Relaxed structures from a DFT study of these cases:
- the etch step (*Ge)2(*SiH)GeH + H(g) → (*Ge)(*SiH)GeH2 + *Ge• (H• breaking the Ge-Ge back bond) on Si0.5Ge0.5(100)-(2×1), with one H on each dimer atom
- the etch step H(g) → H (on its neighbour Ge), with the surface's Ge-Ge parted (the first reaction of H• near the Ge-Ge back bond of (*Ge)2(*SiH)GeH) on Si0.5Ge0.5(100)-(2×1), with one H on each dimer atom

They can include metastable forms and reference structures, such as a clean host or a free molecule. Learned potentials proposed many of the starting structures, and made any amorphous part.

A slab (Ge28H25Si28, net moment 1 μB), relaxed in r2SCAN+rVV10 with the first 32 atoms held:
81
Lattice="11.0667 0 0 0 11.0667 0 0 0 25" pbc="T T F"
H 3.598 0.842 6.015
H 9.121 0.841 6.006
H 4.704 1.916 6.021
H 10.257 1.954 6.036
H 0.807 3.582 6.037
H 6.372 3.599 6.017
H 1.93 4.685 6.029
H 7.483 4.721 6.046
H 9.133 6.326 6.044
H 3.584 6.371 6
H 4.724 7.488 6.036
H 10.237 7.505 6.044
H 0.831 9.102 6.049
H 6.342 9.119 6.042
H 1.928 10.234 6.017
H 7.467 10.225 6.018
Ge 2.767 0 6.959
Ge 8.3 0 6.959
Si 0 2.767 6.959
Ge 5.533 2.767 6.959
Ge 2.767 5.533 6.959
Si 8.3 5.533 6.959
Si 0 8.3 6.959
Si 5.533 8.3 6.959
Si 1.383 1.383 8.343
Ge 6.917 1.383 8.343
Si 4.15 4.15 8.343
Ge 9.683 4.15 8.343
Si 1.383 6.917 8.343
Si 6.917 6.917 8.343
Ge 4.15 9.683 8.343
Ge 9.683 9.683 8.343
Si 2.743 2.798 9.667
Si 0.041 5.515 9.7
Ge 5.531 5.533 9.717
Ge 2.754 8.277 9.74
Si 8.251 8.314 9.699
Si 5.551 11.049 9.722
Ge 11.06 0.043 9.758
Ge 8.332 2.737 9.787
Ge 4.131 1.387 11.005
Ge 9.649 6.893 10.994
Si 1.388 9.696 11.05
Si 1.383 4.129 11.095
Si 6.922 4.154 11.053
Si 9.717 1.397 11.229
Ge 4.167 6.921 11.218
Ge 6.909 9.691 11.2
Si 2.768 11.042 12.347
Ge 5.54 2.794 12.397
Si 8.258 5.512 12.367
Ge 11.035 8.327 12.36
Si 0.082 2.751 12.532
Ge 2.705 5.498 12.588
Si 5.545 8.295 12.648
Ge 8.345 0.033 12.689
Si 1.458 1.269 13.809
Ge 9.723 4.248 13.754
Si 4.07 9.754 13.827
Ge 4.17 4.089 13.935
Si 6.983 6.81 13.86
Ge 1.273 6.985 13.913
Si 9.773 9.599 13.929
Ge 6.824 1.497 14.009
Si 4.97 0.436 15.09
Ge 3.242 2.166 15.136
Si 10.522 6.025 15.126
Ge 8.798 7.756 15.128
Ge 2.261 8.865 15.121
Si 0.509 10.581 15.074
Si 5.899 5.177 15.175
Ge 7.173 3.205 15.776
H 8.579 3.428 16.338
H 5.385 5.766 16.448
H 5.306 0.026 16.485
H 10.879 5.61 16.513
H 0.174 11.005 16.466
H 2.81 2.508 16.57
H 8.38 8.116 16.562
H 2.664 8.519 16.563
H 6.351 2.618 16.947

A slab (Ge28H25Si28, net moment 1 μB), relaxed in r2SCAN+rVV10 with the first 32 atoms held:
81
Lattice="11.0667 0 0 0 11.0667 0 0 0 25" pbc="T T F"
H 3.598 0.842 6.015
H 9.121 0.841 6.005
H 4.704 1.916 6.021
H 10.257 1.954 6.036
H 0.807 3.582 6.037
H 6.372 3.599 6.016
H 1.93 4.685 6.029
H 7.483 4.721 6.046
H 9.133 6.326 6.044
H 3.584 6.371 6
H 4.724 7.489 6.036
H 10.237 7.505 6.044
H 0.831 9.102 6.049
H 6.342 9.119 6.042
H 1.928 10.234 6.016
H 7.467 10.225 6.018
Ge 2.767 0 6.959
Ge 8.3 0 6.959
Si 0 2.767 6.959
Ge 5.533 2.767 6.959
Ge 2.767 5.533 6.959
Si 8.3 5.533 6.959
Si 0 8.3 6.959
Si 5.533 8.3 6.959
Si 1.383 1.383 8.343
Ge 6.917 1.383 8.343
Si 4.15 4.15 8.343
Ge 9.683 4.15 8.343
Si 1.383 6.917 8.343
Si 6.917 6.917 8.343
Ge 4.15 9.683 8.343
Ge 9.683 9.683 8.343
Si 2.713 2.812 9.685
Si 0.048 5.511 9.711
Ge 5.535 5.535 9.718
Ge 2.756 8.278 9.74
Si 8.268 8.283 9.681
Si 5.547 11.055 9.712
Ge 0 0.051 9.756
Ge 8.335 2.742 9.787
Ge 4.125 1.4 10.993
Ge 9.662 6.886 11.007
Si 1.402 9.712 11.045
Si 6.944 4.175 11.056
Ge 6.902 9.648 11.128
Si 9.715 1.396 11.229
Si 1.343 4.124 11.163
Ge 4.164 6.916 11.218
Ge 0.003 8.327 12.346
Si 2.767 0.006 12.354
Ge 5.57 2.793 12.377
Si 8.263 5.539 12.395
Si 11.064 2.76 12.631
Ge 2.742 5.482 12.616
Si 5.533 8.327 12.621
Ge 8.353 11.013 12.586
Si 1.465 1.295 13.836
Si 6.979 6.888 13.84
Si 4.078 9.785 13.825
Ge 6.831 1.356 13.852
Ge 9.579 4.243 13.936
Ge 1.312 7 13.902
Si 9.801 9.609 13.894
Ge 4.253 4.078 13.958
Si 5.009 0.453 15.098
Ge 3.281 2.177 15.15
Si 10.56 6.087 15.11
Ge 8.816 7.803 15.112
Ge 2.275 8.878 15.116
Si 0.52 10.59 15.071
Si 5.961 5.239 15.173
Ge 7.905 3.91 15.749
H 7.638 2.516 16.322
H 5.435 5.814 16.448
H 5.379 0.031 16.481
H 10.918 5.715 16.51
H 8.398 8.18 16.541
H 0.161 10.99 16.464
H 2.864 2.517 16.589
H 2.676 8.527 16.557
H 8.543 4.706 16.913

A slab (Ge28H25Si28, net moment 1 μB), relaxed in r2SCAN+rVV10 with the first 32 atoms held:
81
Lattice="11.0667 0 0 0 11.0667 0 0 0 25" pbc="T T F"
H 3.598 0.842 6.015
H 9.121 0.841 6.005
H 4.704 1.916 6.021
H 10.257 1.954 6.036
H 0.807 3.582 6.037
H 6.372 3.599 6.016
H 1.93 4.685 6.029
H 7.483 4.721 6.046
H 9.133 6.326 6.044
H 3.584 6.371 6
H 4.724 7.489 6.036
H 10.237 7.505 6.044
H 0.831 9.102 6.049
H 6.342 9.119 6.042
H 1.928 10.234 6.016
H 7.467 10.225 6.018
Ge 2.767 0 6.959
Ge 8.3 0 6.959
Si 0 2.767 6.959
Ge 5.533 2.767 6.959
Ge 2.767 5.533 6.959
Si 8.3 5.533 6.959
Si 0 8.3 6.959
Si 5.533 8.3 6.959
Si 1.383 1.383 8.343
Ge 6.917 1.383 8.343
Si 4.15 4.15 8.343
Ge 9.683 4.15 8.343
Si 1.383 6.917 8.343
Si 6.917 6.917 8.343
Ge 4.15 9.683 8.343
Ge 9.683 9.683 8.343
Si 2.743 2.8 9.667
Si 0.041 5.515 9.701
Ge 5.531 5.532 9.717
Ge 2.754 8.276 9.741
Si 8.253 8.313 9.699
Si 5.551 11.049 9.723
Ge 11.06 0.042 9.758
Ge 8.332 2.737 9.787
Ge 4.131 1.388 11.004
Ge 9.647 6.891 10.995
Si 1.381 4.127 11.096
Si 6.921 4.152 11.054
Si 1.385 9.693 11.05
Si 9.717 1.397 11.229
Ge 4.166 6.919 11.219
Ge 6.91 9.689 11.199
Si 2.768 11.041 12.345
Ge 5.539 2.793 12.399
Si 8.257 5.51 12.369
Ge 11.034 8.323 12.361
Si 0.079 2.75 12.534
Ge 2.704 5.497 12.589
Si 5.545 8.294 12.646
Ge 8.345 0.032 12.688
Si 1.457 1.268 13.807
Ge 9.714 4.242 13.76
Si 4.071 9.754 13.824
Ge 4.17 4.088 13.936
Si 6.983 6.81 13.86
Ge 1.271 6.982 13.917
Si 9.773 9.597 13.928
Ge 6.826 1.497 14.01
Si 4.97 0.434 15.089
Ge 3.241 2.164 15.135
Si 10.517 6.021 15.128
Ge 8.797 7.755 15.128
Ge 2.263 8.864 15.118
Si 0.51 10.58 15.072
Si 5.9 5.176 15.175
Ge 7.161 3.2 15.784
H 8.556 3.413 16.372
H 5.384 5.766 16.447
H 5.305 0.02 16.483
H 10.87 5.61 16.518
H 0.176 11.004 16.464
H 2.809 2.505 16.57
H 8.374 8.121 16.559
H 2.669 8.521 16.56
H 6.307 2.616 16.937
